Relaxed crystal structures

Ti3NbGe2C2 (P3m1), relaxed in r2SCAN:
{"group": "P3m1", "cell": {"a": 3.103, "c": 12.978}, "sites": [["Ti", "1a", 0, 0, 0], ["Ti", "1a", 0, 0, 0.3172], ["Ti", "1b", "1/3", "2/3", 0.4944], ["Nb", "1b", "1/3", "2/3", 0.8151], ["Ge", "1a", 0, 0, 0.6521], ["Ge", "1b", "1/3", "2/3", 0.1586], ["C", "1c", "2/3", "1/3", 0.4055], ["C", "1c", "2/3", "1/3", 0.9134]]}

Ti2Nb2C3 (R-3m), relaxed in r2SCAN:
{"group": "R-3m", "cell": {"a": 3.118, "c": 30.013}, "sites": [["Nb", "6c", 0, 0, 0.2896], ["Ti", "6c", 0, 0, 0.1259], ["C", "3a", 0, 0, 0], ["C", "6c", 0, 0, 0.4216]]}
